Relaxed point defects in LiNiAlO4 (P4122)

Each is one defect in a periodic cell, named by the atoms that it adds and removes. Nearby atoms may have rearranged, and its site needn't be the most stable one. Unless it was free, the lattice is the bulk crystal's, which may come from another functional.

Co in place of one Ni atom (Al16CoLi16Ni15O64, charge -1), loosely relaxed in r2SCAN:
112
Lattice="5.6228 5.6228 -7.931 5.6228 -5.6228 -7.931 -5.6228 5.6228 -7.931" pbc="T T T"
O 5.485 4.216 -21.686
O 4.242 2.958 -19.916
O 4.229 5.466 -19.937
Al 2.816 4.205 -19.83
Ni 5.623 4.214 -19.829
O 7.017 2.961 -19.733
Li 4.225 7.019 -18.847
O 5.775 4.223 -17.961
O 2.659 4.236 -17.942
O 2.67 1.393 -17.76
O 8.282 1.39 -17.76
Al 1.409 2.801 -17.823
Al 7.043 2.811 -17.842
O 2.658 7.017 -17.757
Al 1.414 8.444 -17.847
O 5.774 1.398 -17.727
Li 4.221 4.22 -16.855
O 1.414 0.137 -15.991
O 7.02 0.154 -15.986
O 1.42 2.681 -15.957
O 7.01 2.657 -15.957
O 1.396 5.776 -15.983
O 1.39 8.283 -15.954
Al 2.789 1.422 -15.865
Ni 5.624 1.409 -15.863
Al 8.459 1.422 -15.86
Al 2.811 7.041 -15.867
O 4.238 2.657 -15.769
O 9.833 0.137 -15.735
O 4.227 0.154 -15.74
O 4.228 5.775 -15.744
Li 1.398 4.214 -14.886
O -0.158 1.396 -13.98
O 2.966 1.39 -13.966
O 5.473 1.398 -13.999
O 8.578 1.393 -13.965
O -0.148 7.023 -14
O 2.967 7.016 -13.973
Ni 4.217 0.001 -13.881
Ni 9.841 0.007 -13.884
Al 4.206 2.811 -13.884
Ni 4.218 5.621 -13.88
O 2.965 -1.393 -13.789
O 5.476 -1.398 -13.762
O 8.583 -1.404 -13.784
O -0.147 4.229 -13.759
O 2.964 4.236 -13.791
O 5.473 4.224 -13.766
Li 1.377 1.396 -12.896
Li 7.022 1.396 -12.893
Li 1.399 7.022 -12.887
O 4.235 -2.66 -11.99
O 4.228 -0.15 -12.017
O -1.39 2.967 -11.995
O 4.229 2.961 -11.993
O -1.392 5.475 -12.018
O 4.227 5.473 -12.021
Al 2.813 -1.417 -11.897
Ni 5.627 -1.41 -11.896
Ni -0.002 4.213 -11.899
Al 2.812 4.207 -11.898
Ni 5.624 4.213 -11.898
O 7.015 -2.657 -11.801
O 1.398 -0.15 -11.774
O 7.017 -0.149 -11.777
O 1.39 2.963 -11.806
O 7.006 2.959 -11.81
O 1.397 5.473 -11.778
Li 4.226 1.4 -10.908
Li -1.397 7.019 -10.901
O 2.661 -1.386 -10.005
O 5.772 -1.394 -10.036
O -2.958 4.219 -10.011
O 0.149 4.225 -10.033
O 2.659 4.23 -10.006
O 5.763 4.216 -10.04
Ni 1.406 -0.001 -9.914
Ni 7.03 -0.001 -9.916
Al 1.413 2.814 -9.917
Ni -4.217 5.63 -9.911
Ni 1.408 5.624 -9.914
O 5.783 -4.227 -9.815
O 0.148 1.4 -9.795
O 2.658 1.394 -9.823
O 5.773 1.399 -9.794
Li 4.228 -1.408 -8.908
Li -1.405 4.23 -8.926
Li 4.225 4.238 -8.915
O 1.396 0.151 -8.05
O 1.389 2.661 -8.024
Co 5.624 -4.217 -7.933
Ni 0.002 1.409 -7.932
Al 2.813 1.418 -7.929
Ni 5.623 1.41 -7.931
O 4.205 -2.942 -7.838
O 4.227 0.153 -7.812
O -1.387 2.66 -7.84
O 4.234 2.66 -7.841
Li -4.227 4.239 -6.951
Li 1.404 -1.403 -6.94
Li 1.407 4.231 -6.937
O -0.147 1.399 -6.07
Al 4.215 -2.821 -5.973
O 2.967 1.394 -6.038
O 2.966 -1.386 -5.852
Ni 4.217 -0.001 -5.948
Al -1.412 2.814 -5.948
Al 4.211 2.821 -5.949
Li 1.399 1.395 -4.948
Al 2.81 -1.417 -3.964
O 1.395 -0.157 -3.857
Li -1.376 1.396 -2.966

Co in place of one Ni atom (Al16CoLi16Ni15O64, charge +1, atomic moments summing to 1.9 μB), loosely relaxed in r2SCAN:
112
Lattice="5.6228 5.6228 -7.931 5.6228 -5.6228 -7.931 -5.6228 5.6228 -7.931" pbc="T T T"
Ni 4.23 5.614 -21.803
O 5.476 4.226 -21.687
O 4.233 5.477 -19.955
O 4.231 2.968 -19.92
Ni 5.628 4.213 -19.822
O 7.009 2.961 -19.736
O 5.77 4.224 -17.966
O 2.657 4.234 -17.933
O 8.287 1.389 -17.75
Al 7.034 2.813 -17.846
O 2.657 7.012 -17.758
Al 1.411 8.425 -17.849
O 2.632 1.398 -17.735
O 5.773 1.396 -17.723
Li 4.228 4.229 -16.852
O 7.016 0.139 -15.982
O 1.369 0.159 -15.979
O 7.012 2.657 -15.952
O 1.393 5.771 -15.99
O 1.388 8.282 -15.957
Al 2.841 1.403 -15.857
Ni 5.624 1.403 -15.863
Al 8.407 1.404 -15.87
O 1.372 2.649 -15.949
Al 2.814 7.037 -15.863
O 4.235 2.658 -15.774
O 4.231 0.138 -15.744
O 9.883 0.161 -15.747
O 4.229 5.772 -15.741
Li 1.406 4.247 -14.857
Li 1.401 9.836 -14.865
O -0.141 1.412 -14.006
O 2.96 1.39 -13.976
O 5.475 1.396 -14.003
O 8.616 1.4 -13.991
O -0.143 7.019 -14
O 2.966 7.01 -13.971
Ni 4.218 -0.003 -13.879
Al 4.214 2.813 -13.88
Ni -1.402 5.627 -13.877
Ni 4.217 5.621 -13.881
O 2.966 -1.39 -13.791
O 5.473 -1.396 -13.758
O 8.6 -1.382 -13.796
Al -1.411 2.833 -13.847
O -0.145 4.228 -13.759
O 2.967 4.227 -13.793
O 5.478 4.225 -13.76
Li 1.408 1.398 -12.868
Li 7.022 1.403 -12.893
Li 1.4 7.018 -12.887
O 4.237 -2.656 -11.992
O 4.228 -0.149 -12.021
O -1.387 2.966 -11.973
O 4.238 2.961 -11.99
O -1.395 5.479 -12.014
O 4.231 5.47 -12.019
Al 2.811 -1.417 -11.896
Ni 5.622 -1.403 -11.901
Al 8.434 -1.412 -11.897
Al -2.808 4.211 -11.897
Ni 0.002 4.22 -11.893
Al 2.814 4.206 -11.9
Ni 5.62 4.212 -11.904
O 7.011 -2.657 -11.822
O 1.394 -0.152 -11.776
O 7.021 -0.145 -11.781
O 1.387 2.967 -11.804
O 7.017 2.967 -11.807
O 1.397 5.473 -11.773
Li -1.393 1.397 -10.898
Li 4.225 1.395 -10.907
Li -1.397 7.027 -10.902
Li 4.214 7.021 -10.928
O 2.658 -1.395 -10.002
O 5.77 -1.397 -10.034
O -2.975 4.241 -9.999
O 0.152 4.227 -10.037
O 2.659 4.233 -10.005
O 5.771 4.224 -10.04
Al 7.035 -2.793 -9.948
Ni 1.406 -0.002 -9.914
Ni 7.027 0.004 -9.918
Al 1.415 2.807 -9.911
Ni 1.406 5.62 -9.915
O 5.763 -4.215 -9.793
O 0.151 1.394 -9.793
O 2.659 1.387 -9.824
O 5.768 1.395 -9.794
Li 4.218 -1.376 -8.937
Li -1.393 4.218 -8.924
Li 4.222 4.214 -8.93
O 1.395 0.149 -8.055
O 1.39 2.658 -8.021
Co 5.626 -4.192 -7.935
Ni 0.002 1.407 -7.932
Al 2.81 1.415 -7.931
Ni 5.624 1.408 -7.931
O 4.254 -2.976 -7.842
O 4.23 0.148 -7.806
O -1.388 2.658 -7.843
O 4.237 2.66 -7.838
Li 1.396 -1.394 -6.943
Li 1.395 4.219 -6.94
O -0.149 1.395 -6.071
O 2.967 1.389 -6.037
Al -1.414 2.807 -5.953
O 2.966 -1.388 -5.861
Al 4.214 2.801 -5.947
Li 1.394 1.396 -4.965
O 1.392 -0.147 -3.839
Ni 1.394 -0.009 -1.99

Co in place of one Ni atom (Al16CoLi16Ni15O64, charge +3, atomic moments summing to 3.7 μB), loosely relaxed in r2SCAN:
112
Lattice="5.6228 5.6228 -7.931 5.6228 -5.6228 -7.931 -5.6228 5.6228 -7.931" pbc="T T T"
Ni 4.24 5.617 -21.809
O 5.484 4.227 -21.687
O 4.241 5.479 -19.959
O 4.235 2.973 -19.919
Ni 5.628 4.214 -19.827
O 7.014 2.973 -19.731
O 5.767 4.226 -17.969
O 2.648 4.235 -17.939
Al 7.021 2.806 -17.84
O 2.648 7.016 -17.762
O 2.622 1.398 -17.74
O 5.766 1.389 -17.723
O 8.277 1.388 -17.747
Li 4.224 4.221 -16.856
O 7.014 0.137 -15.984
O 1.363 0.157 -15.979
O 1.39 5.766 -15.988
O 1.389 8.273 -15.956
Al 2.833 1.393 -15.863
Ni 5.624 1.398 -15.864
Al 8.413 1.393 -15.863
O 1.365 2.646 -15.944
O 7.013 2.646 -15.95
Al 2.809 7.024 -15.873
O 4.234 2.646 -15.775
O 4.232 0.138 -15.741
O 9.883 0.157 -15.746
O 4.233 5.765 -15.742
Li 1.404 4.249 -14.852
Li 1.404 9.837 -14.869
O -0.132 1.413 -14.007
O 2.97 1.388 -13.979
O 5.48 1.39 -14.004
O 8.625 1.399 -13.986
O -0.138 7.017 -14
O 2.983 7.012 -13.977
Ni 4.222 -0.002 -13.879
Al 4.227 2.808 -13.885
Ni -1.402 5.631 -13.88
Ni 4.22 5.618 -13.881
Al -1.399 8.43 -13.877
O 2.98 -1.393 -13.793
O 5.48 -1.391 -13.759
O 8.609 -1.379 -13.801
Al -1.408 2.829 -13.848
O -0.147 4.23 -13.756
O 2.978 4.226 -13.793
O 5.48 4.228 -13.758
Li 1.414 1.398 -12.871
Li 7.024 1.404 -12.892
Li 1.402 7.022 -12.888
O 4.24 -2.648 -11.992
O 4.233 -0.143 -12.021
O -1.387 2.976 -11.974
O 4.235 2.973 -11.994
O -1.392 5.479 -12.018
O 4.231 5.475 -12.02
Al 2.817 -1.406 -11.899
Ni 5.625 -1.399 -11.902
Al 8.439 -1.402 -11.905
Al -2.813 4.222 -11.89
Ni 0.001 4.223 -11.892
Al 2.811 4.217 -11.899
Ni 5.62 4.214 -11.899
O 7.012 -2.648 -11.821
O 1.395 -0.149 -11.775
O 7.019 -0.145 -11.777
O 1.386 2.975 -11.805
O 7.013 2.974 -11.808
O 1.394 5.479 -11.774
Li -1.396 1.398 -10.904
Li 4.224 1.4 -10.907
Li -1.4 7.027 -10.902
Li 4.209 7.021 -10.924
O 2.646 -1.397 -10.004
O 5.771 -1.394 -10.038
O -2.985 4.244 -9.994
O 0.145 4.231 -10.036
O 2.645 4.23 -10.005
O 5.763 4.227 -10.039
Al 7.032 -2.796 -9.946
Ni 1.405 -0.006 -9.913
Ni 7.027 0.006 -9.916
Al 1.395 2.809 -9.915
Al 7.023 2.807 -9.919
Ni 1.402 5.621 -9.915
O 5.756 -4.212 -9.788
O 0.145 1.386 -9.794
O 2.642 1.388 -9.818
O 5.764 1.393 -9.794
Li 4.219 -1.375 -8.943
Li -1.4 4.221 -8.924
Li 4.219 4.215 -8.927
O 1.391 0.143 -8.053
O 1.388 2.643 -8.023
Co 5.624 -4.191 -7.932
Ni 0.001 1.4 -7.932
Al 2.816 1.401 -7.922
Ni 5.623 1.406 -7.931
O 4.259 -2.977 -7.849
O 4.233 0.142 -7.807
O -1.386 2.643 -7.842
O 4.236 2.651 -7.84
Li 1.4 -1.401 -6.938
Li 1.402 4.221 -6.939
O -0.142 1.388 -6.071
O 2.976 1.394 -6.032
Al -1.393 2.81 -5.95
O 2.976 -1.386 -5.856
Li 1.398 1.397 -4.96
O 1.385 -0.144 -3.835
Ni 1.384 -0.006 -1.985

Co in place of one Ni atom (Al16CoLi16Ni15O64, atomic moments summing to 1 μB), loosely relaxed in r2SCAN:
112
Lattice="5.6228 5.6228 -7.931 5.6228 -5.6228 -7.931 -5.6228 5.6228 -7.931" pbc="T T T"
Ni 4.222 5.629 -21.806
O 5.476 4.226 -21.686
O 4.236 2.963 -19.917
O 4.228 5.471 -19.945
Ni 5.624 4.215 -19.826
O 7.012 2.963 -19.735
O 5.773 4.225 -17.964
O 2.652 4.228 -17.938
O 2.657 1.394 -17.75
Al 7.039 2.812 -17.845
O 2.656 7.012 -17.757
Al 1.414 8.434 -17.849
O 5.775 1.398 -17.724
O 8.287 1.393 -17.749
Li 4.222 4.225 -16.857
O 1.375 0.151 -15.988
O 7.022 0.151 -15.982
O 1.375 2.661 -15.96
O 7.015 2.659 -15.953
O 1.394 5.772 -15.986
O 1.389 8.283 -15.957
Al 2.811 1.417 -15.865
Ni 5.624 1.408 -15.863
Al 8.437 1.417 -15.86
Al 2.812 7.038 -15.866
O 4.233 2.659 -15.773
O 4.225 0.151 -15.744
O 9.872 0.152 -15.738
O 4.228 5.772 -15.744
Li 1.401 4.227 -14.872
O -0.142 1.397 -13.973
O 2.96 1.393 -13.977
O 5.472 1.398 -14.002
O 8.591 1.393 -13.975
O -0.147 7.021 -14
O 2.964 7.013 -13.973
Ni 4.215 0.001 -13.882
Al -1.402 2.804 -13.868
Al 4.209 2.813 -13.881
Ni -1.403 5.622 -13.878
Ni 4.217 5.624 -13.883
O 2.964 -1.39 -13.793
O 5.472 -1.395 -13.763
O 8.592 -1.391 -13.79
O -0.145 4.226 -13.755
O 2.965 4.232 -13.792
O 5.475 4.225 -13.762
Li 1.396 1.397 -12.878
Li 7.02 1.398 -12.892
Li 1.398 7.02 -12.887
O 4.233 -2.657 -11.995
O 4.228 -0.148 -12.022
O -1.387 2.966 -11.98
O 4.235 2.963 -11.992
O -1.392 5.475 -12.016
O 4.229 5.472 -12.023
Al 2.811 -1.415 -11.898
Ni 5.622 -1.407 -11.901
Al 8.434 -1.416 -11.9
Al -2.809 4.207 -11.895
Ni 0.003 4.216 -11.893
Al 2.814 4.207 -11.898
Ni 5.624 4.215 -11.9
O 7.011 -2.657 -11.816
O 1.396 -0.151 -11.772
O 7.017 -0.149 -11.779
O 1.391 2.966 -11.801
O 7.011 2.963 -11.809
O 1.398 5.474 -11.773
Li -1.395 1.396 -10.905
Li 4.226 1.398 -10.908
Li -1.395 7.022 -10.903
O 2.66 -1.391 -10.004
O 5.769 -1.398 -10.04
O -2.967 4.232 -10.004
O 0.153 4.228 -10.032
O 2.661 4.233 -10.003
O 5.771 4.226 -10.04
Al 7.027 -2.818 -9.928
Ni 1.407 0 -9.912
Ni 7.027 -0.001 -9.917
Al 1.417 2.811 -9.911
Ni 1.41 5.624 -9.913
O 5.767 -4.226 -9.821
O 0.15 1.398 -9.793
O 2.66 1.391 -9.822
O 5.771 1.398 -9.795
Li 4.223 -1.396 -8.923
Li -1.399 4.226 -8.926
Li 4.226 4.226 -8.926
O 1.396 0.149 -8.051
O 1.39 2.66 -8.021
Co 5.624 -4.209 -7.932
Ni 0.001 1.408 -7.932
Al 2.812 1.416 -7.929
Ni 5.624 1.408 -7.931
O 4.251 -2.961 -7.835
O 4.23 0.149 -7.809
O -1.388 2.66 -7.844
O 4.236 2.66 -7.839
Li 1.403 -1.398 -6.937
Li -4.225 4.226 -6.939
Li 1.401 4.226 -6.937
O -0.149 1.398 -6.071
O 2.968 1.39 -6.037
Al -1.415 2.811 -5.953
O 2.972 -1.395 -5.856
Al 4.211 2.812 -5.946
Li 1.397 1.395 -4.959
O 1.397 -0.152 -3.849
Li -1.394 1.398 -2.985
Ni 1.402 0.006 -1.989

Co in place of one Ni atom (Al16CoLi16Ni15O64, charge +2, atomic moments summing to 2.8 μB), loosely relaxed in r2SCAN:
112
Lattice="5.6228 5.6228 -7.931 5.6228 -5.6228 -7.931 -5.6228 5.6228 -7.931" pbc="T T T"
Ni 4.237 5.616 -21.808
O 5.481 4.226 -21.688
O 4.237 5.477 -19.958
O 4.232 2.969 -19.918
Ni 5.626 4.212 -19.827
O 7.011 2.968 -19.732
O 5.768 4.225 -17.968
O 2.653 4.235 -17.937
Al 7.026 2.807 -17.84
O 2.653 7.015 -17.762
O 2.627 1.399 -17.739
O 5.769 1.39 -17.722
O 8.283 1.389 -17.747
Li 4.226 4.225 -16.854
O 7.015 0.139 -15.984
O 1.365 0.159 -15.979
O 1.391 5.768 -15.988
O 1.389 8.277 -15.957
Al 2.836 1.399 -15.861
Ni 5.623 1.401 -15.863
Al 8.411 1.399 -15.865
O 1.367 2.649 -15.948
O 7.013 2.652 -15.949
Al 2.812 7.03 -15.869
O 4.234 2.652 -15.776
O 4.231 0.139 -15.743
O 9.882 0.158 -15.747
O 4.231 5.768 -15.741
Li 1.405 4.25 -14.852
Li 1.403 9.837 -14.868
O -0.136 1.414 -14.005
O 2.965 1.389 -13.978
O 5.478 1.391 -14.003
O 8.621 1.4 -13.987
O -0.142 7.019 -14
O 2.973 7.01 -13.973
Ni 4.22 -0.002 -13.88
Al 4.222 2.808 -13.885
Ni -1.403 5.63 -13.878
Ni 4.217 5.618 -13.88
Al -1.404 8.428 -13.877
O 2.974 -1.392 -13.791
O 5.476 -1.394 -13.76
O 8.604 -1.38 -13.799
Al -1.41 2.831 -13.847
O -0.147 4.23 -13.757
O 2.974 4.224 -13.793
O 5.479 4.227 -13.758
Li 1.413 1.398 -12.869
Li 7.023 1.403 -12.892
Li 1.401 7.02 -12.888
O 4.239 -2.652 -11.992
O 4.23 -0.146 -12.022
O -1.387 2.97 -11.973
O 4.237 2.969 -11.993
O -1.393 5.477 -12.016
O 4.233 5.472 -12.02
Al 2.814 -1.41 -11.897
Ni 5.623 -1.402 -11.902
Al 8.436 -1.407 -11.903
Al -2.81 4.216 -11.893
Ni 0.003 4.221 -11.892
Al 2.813 4.213 -11.899
Ni 5.623 4.212 -11.899
O 7.012 -2.653 -11.822
O 1.393 -0.152 -11.775
O 7.019 -0.146 -11.779
O 1.387 2.971 -11.804
O 7.016 2.97 -11.808
O 1.396 5.476 -11.773
Li -1.393 1.397 -10.9
Li 4.223 1.398 -10.908
Li -1.398 7.026 -10.902
Li 4.211 7.021 -10.925
O 2.651 -1.399 -10.003
O 5.771 -1.394 -10.038
O -2.98 4.243 -9.996
O 0.149 4.228 -10.035
O 2.651 4.23 -10.005
O 5.766 4.226 -10.038
Al 7.034 -2.794 -9.948
Ni 1.408 -0.005 -9.914
Ni 7.027 0.006 -9.917
Al 1.406 2.807 -9.911
Al 7.029 2.805 -9.919
Ni 1.405 5.62 -9.915
O 5.76 -4.21 -9.79
O 0.15 1.388 -9.792
O 2.652 1.387 -9.822
O 5.766 1.395 -9.794
Li 4.22 -1.373 -8.942
Li -1.396 4.22 -8.923
Li 4.221 4.214 -8.927
O 1.393 0.145 -8.054
O 1.389 2.65 -8.021
Co 5.624 -4.192 -7.932
Ni 0.001 1.404 -7.932
Al 2.812 1.408 -7.927
Ni 5.623 1.409 -7.932
O 4.258 -2.975 -7.846
O 4.232 0.146 -7.806
O -1.388 2.65 -7.843
O 4.235 2.655 -7.839
Li 1.398 -1.398 -6.94
Li 1.397 4.22 -6.941
O -0.148 1.389 -6.071
O 2.971 1.392 -6.033
Al -1.404 2.807 -5.953
O 2.971 -1.387 -5.858
Li 1.395 1.396 -4.963
O 1.389 -0.146 -3.837
Ni 1.388 -0.007 -1.987
